Relaxed crystal structures

LiTl(CO3)2 (R-3), relaxed in r2SCAN:
{"group": "R-3", "cell": {"a": 4.809, "c": 15.511}, "sites": [["Li", "3a", 0, 0, 0], ["Tl", "3b", 0, 0, 0.5], ["C", "6c", 0, 0, 0.2509], ["O", "18f", 0.0243, 0.2786, 0.7489]]}

LiClO4 (I-4), relaxed in r2SCAN:
{"group": "I-4", "cell": {"a": 4.985, "c": 7.332}, "sites": [["Cl", "2a", 0, 0, 0], ["Li", "2c", 0, 0.5, 0.25], ["O", "8g", 0.1353, 0.1956, 0.1126]]}

LiClO4 (F-43m), relaxed in r2SCAN:
{"group": "F-43m", "cell": {"a": 7.766}, "sites": [["Cl", "4a", 0, 0, 0], ["Li", "4c", 0.25, 0.25, 0.25], ["O", "16e", 0.1068, 0.1068, 0.1068]]}

LiSO3F (P1), relaxed in r2SCAN:
{"group": "P1", "cell": {"a": 5.002, "b": 5.204, "c": 5.108, "alpha": 116.36, "beta": 116.15, "gamma": 61.43}, "sites": [["Li", "1a", 0.2562, 0.2618, 0.7082], ["S", "1a", 0.989, 0.983, 0.991], ["O", "1a", 0.0086, 0.1878, 0.2959], ["O", "1a", 0.1044, 0.6636, 0.9644], ["O", "1a", 0.7029, 0.0878, 0.7607], ["F", "1a", 0.254, 0.002, 0.9051]]}

LiSClO3 (P1), relaxed in r2SCAN:
{"group": "P1", "cell": {"a": 5.61, "b": 6.047, "c": 5.475, "alpha": 125.55, "beta": 121.42, "gamma": 51.99}, "sites": [["S", "1a", 0, 0, 0], ["Li", "1a", 0.2704, 0.2969, 0.7202], ["O", "1a", 0.0221, 0.2355, 0.3066], ["O", "1a", 0.106, 0.7104, 0.9934], ["O", "1a", 0.7114, 0.098, 0.7744], ["Cl", "1a", 0.3378, 0.9028, 0.8442]]}

LiSeO3F (P1), relaxed in r2SCAN:
{"group": "P1", "cell": {"a": 5.177, "b": 5.296, "c": 5.211, "alpha": 117.32, "beta": 116.61, "gamma": 61.34}, "sites": [["Se", "1a", 0, 0, 0], ["Li", "1a", 0.2754, 0.2696, 0.7202], ["O", "1a", 0.0051, 0.2556, 0.3236], ["O", "1a", 0.14, 0.6571, 1.0034], ["O", "1a", 0.6995, 0.0859, 0.7269], ["F", "1a", 0.2829, 0.009, 0.9013]]}

LiBrO4 (I-4), relaxed in r2SCAN:
{"group": "I-4", "cell": {"a": 5.275, "c": 7.257}, "sites": [["Br", "2a", 0, 0, 0], ["Li", "2c", 0, 0.5, 0.25], ["O", "8g", 0.1459, 0.207, 0.1261]]}
